Relaxed structures from a DFT study of CH3N(CH)CH3 adsorbed on Ru(0001)

They can include metastable forms and reference structures, such as a clean host or a free molecule. Learned potentials proposed many of the starting structures, and made any amorphous part.

A slab (C3H7NRu64), relaxed in rev-vdW-DF2 with the first 32 atoms held:
75
Lattice="10.8425 0 0 -5.4212 9.3898 0 0 0 25" pbc="T T F"
Ru 0 1.565 6
Ru 2.711 1.565 6
Ru 5.421 1.565 6
Ru 8.132 1.565 6
Ru -1.355 3.912 6
Ru 1.355 3.912 6
Ru 4.066 3.912 6
Ru 6.777 3.912 6
Ru -2.711 6.26 6
Ru 0 6.26 6
Ru 2.711 6.26 6
Ru 5.421 6.26 6
Ru -4.066 8.607 6
Ru -1.355 8.607 6
Ru 1.355 8.607 6
Ru 4.066 8.607 6
Ru 1.355 0.783 8.138
Ru 4.066 0.783 8.138
Ru 6.777 0.783 8.138
Ru 9.487 0.783 8.138
Ru 0 3.13 8.138
Ru 2.711 3.13 8.138
Ru 5.421 3.13 8.138
Ru 8.132 3.13 8.138
Ru -1.355 5.477 8.138
Ru 1.355 5.477 8.138
Ru 4.066 5.477 8.138
Ru 6.777 5.477 8.138
Ru -2.711 7.825 8.138
Ru 0 7.825 8.138
Ru 2.711 7.825 8.138
Ru 5.421 7.825 8.138
Ru 1.353 8.598 10.234
Ru 0.007 1.56 10.271
Ru 2.713 1.567 10.27
Ru 5.436 1.561 10.281
Ru 8.134 1.563 10.273
Ru -1.352 3.909 10.273
Ru 1.365 3.9 10.27
Ru 4.076 3.911 10.276
Ru 6.785 3.908 10.265
Ru -2.703 6.257 10.266
Ru 0.005 6.261 10.26
Ru 2.716 6.256 10.274
Ru 5.43 6.257 10.266
Ru -4.058 8.605 10.27
Ru -1.338 8.594 10.271
Ru 4.069 8.599 10.281
Ru 1.353 0.772 12.33
Ru 4.029 0.804 12.319
Ru 9.534 0.807 12.325
Ru -0.003 3.128 12.329
Ru 2.724 3.132 12.331
Ru 8.143 3.145 12.332
Ru 5.42 3.152 12.329
Ru 1.352 5.425 12.322
Ru -1.345 5.493 12.337
Ru 4.068 5.475 12.329
Ru 6.78 5.476 12.332
Ru -2.695 7.823 12.332
Ru 5.437 7.827 12.332
Ru 6.784 0.841 12.417
Ru -0.06 7.779 12.419
Ru 2.77 7.807 12.371
C 1.291 8.537 13.733
H 2.147 7.816 14.152
N 6.65 0.319 14.56
H 4.537 0.272 14.665
H 8.741 0.373 14.867
C 5.394 0.585 15.285
C 7.817 0.61 15.414
H 5.323 1.659 15.502
H 7.816 1.679 15.666
H 5.377 0.002 16.223
H 7.765 0.007 16.337

A slab (C3H7NRu64), relaxed in rev-vdW-DF2 with the first 32 atoms held:
75
Lattice="10.8425 0 0 -5.4212 9.3898 0 0 0 25" pbc="T T F"
Ru 0 1.565 6
Ru 2.711 1.565 6
Ru 5.421 1.565 6
Ru 8.132 1.565 6
Ru -1.355 3.912 6
Ru 1.355 3.912 6
Ru 4.066 3.912 6
Ru 6.777 3.912 6
Ru -2.711 6.26 6
Ru 0 6.26 6
Ru 2.711 6.26 6
Ru 5.421 6.26 6
Ru -4.066 8.607 6
Ru -1.355 8.607 6
Ru 1.355 8.607 6
Ru 4.066 8.607 6
Ru 1.355 0.783 8.138
Ru 4.066 0.783 8.138
Ru 6.777 0.783 8.138
Ru 9.487 0.783 8.138
Ru 0 3.13 8.138
Ru 2.711 3.13 8.138
Ru 5.421 3.13 8.138
Ru 8.132 3.13 8.138
Ru -1.355 5.477 8.138
Ru 1.355 5.477 8.138
Ru 4.066 5.477 8.138
Ru 6.777 5.477 8.138
Ru -2.711 7.825 8.138
Ru 0 7.825 8.138
Ru 2.711 7.825 8.138
Ru 5.421 7.825 8.138
Ru 0.004 1.557 10.257
Ru 2.719 1.562 10.272
Ru 5.431 1.554 10.254
Ru 8.138 1.554 10.257
Ru -1.35 3.912 10.27
Ru 1.366 3.91 10.271
Ru 4.068 3.912 10.274
Ru 6.784 3.912 10.27
Ru 2.718 6.244 10.271
Ru -2.703 6.256 10.264
Ru 0.005 6.255 10.271
Ru 5.43 6.254 10.271
Ru -4.061 8.607 10.267
Ru -1.347 8.607 10.266
Ru 1.363 8.607 10.268
Ru 4.07 8.606 10.269
Ru 1.337 0.778 12.331
Ru 4.091 0.782 12.33
Ru 0.033 3.146 12.321
Ru 2.712 3.116 12.335
Ru 5.4 3.145 12.321
Ru -1.35 5.497 12.327
Ru 1.352 5.471 12.332
Ru 4.076 5.471 12.333
Ru 6.778 5.497 12.327
Ru -2.709 7.826 12.331
Ru 0 7.827 12.334
Ru 2.712 7.779 12.321
Ru 5.427 7.828 12.333
Ru 6.769 0.748 12.411
Ru 9.497 0.748 12.409
Ru 8.134 3.155 12.371
C 8.136 1.107 13.953
N 8.133 2.503 14.447
H -0.602 2.573 14.693
H 6.023 2.562 14.686
H 8.139 0.381 14.793
C -1.514 2.833 15.256
C 6.932 2.827 15.252
H -1.511 3.907 15.486
H 6.923 3.901 15.484
H 6.943 2.237 16.188
H 9.316 2.245 16.193

A slab (C3H7NRu64), relaxed in rev-vdW-DF2 with the first 32 atoms held:
75
Lattice="10.8425 0 0 -5.4212 9.3898 0 0 0 25" pbc="T T F"
Ru 0 1.565 6
Ru 2.711 1.565 6
Ru 5.421 1.565 6
Ru 8.132 1.565 6
Ru -1.355 3.912 6
Ru 1.355 3.912 6
Ru 4.066 3.912 6
Ru 6.777 3.912 6
Ru -2.711 6.26 6
Ru 0 6.26 6
Ru 2.711 6.26 6
Ru 5.421 6.26 6
Ru -4.066 8.607 6
Ru -1.355 8.607 6
Ru 1.355 8.607 6
Ru 4.066 8.607 6
Ru 1.355 0.783 8.138
Ru 4.066 0.783 8.138
Ru 6.777 0.783 8.138
Ru 9.487 0.783 8.138
Ru 0 3.13 8.138
Ru 2.711 3.13 8.138
Ru 5.421 3.13 8.138
Ru 8.132 3.13 8.138
Ru -1.355 5.477 8.138
Ru 1.355 5.477 8.138
Ru 4.066 5.477 8.138
Ru 6.777 5.477 8.138
Ru -2.711 7.825 8.138
Ru 0 7.825 8.138
Ru 2.711 7.825 8.138
Ru 5.421 7.825 8.138
Ru 0 1.567 10.279
Ru 2.716 1.561 10.266
Ru 5.428 1.562 10.27
Ru 8.135 1.563 10.261
Ru -1.349 3.914 10.253
Ru 1.356 3.912 10.286
Ru 4.071 3.911 10.263
Ru 6.785 3.907 10.273
Ru -2.701 6.252 10.266
Ru 0.004 6.256 10.262
Ru 2.725 6.257 10.274
Ru 5.417 6.263 10.267
Ru -4.058 8.603 10.268
Ru -1.35 8.602 10.265
Ru 1.364 8.6 10.263
Ru 4.076 8.598 10.267
Ru 9.501 0.738 12.328
Ru 1.355 0.784 12.33
Ru 4.059 0.775 12.328
Ru 6.785 0.764 12.345
Ru 2.712 3.125 12.329
Ru 5.418 3.138 12.35
Ru 1.392 5.496 12.329
Ru 4.072 5.466 12.331
Ru 6.749 5.506 12.328
Ru -2.7 7.807 12.331
Ru -0.004 7.815 12.329
Ru 2.713 7.829 12.329
Ru 5.431 7.833 12.329
Ru 0.049 3.1 12.388
Ru 8.112 3.11 12.421
Ru -1.35 5.529 12.409
H 6.773 2.353 13.465
C -1.414 3.964 13.684
N -1.165 3.835 15.005
H 8.916 1.886 15.126
H -0.034 5.594 15.098
C 9.082 2.752 15.781
C -0.596 4.937 15.775
H 8.111 3.065 16.204
H -1.396 5.527 16.255
H 0.073 4.535 16.55
H -1.081 2.476 16.6
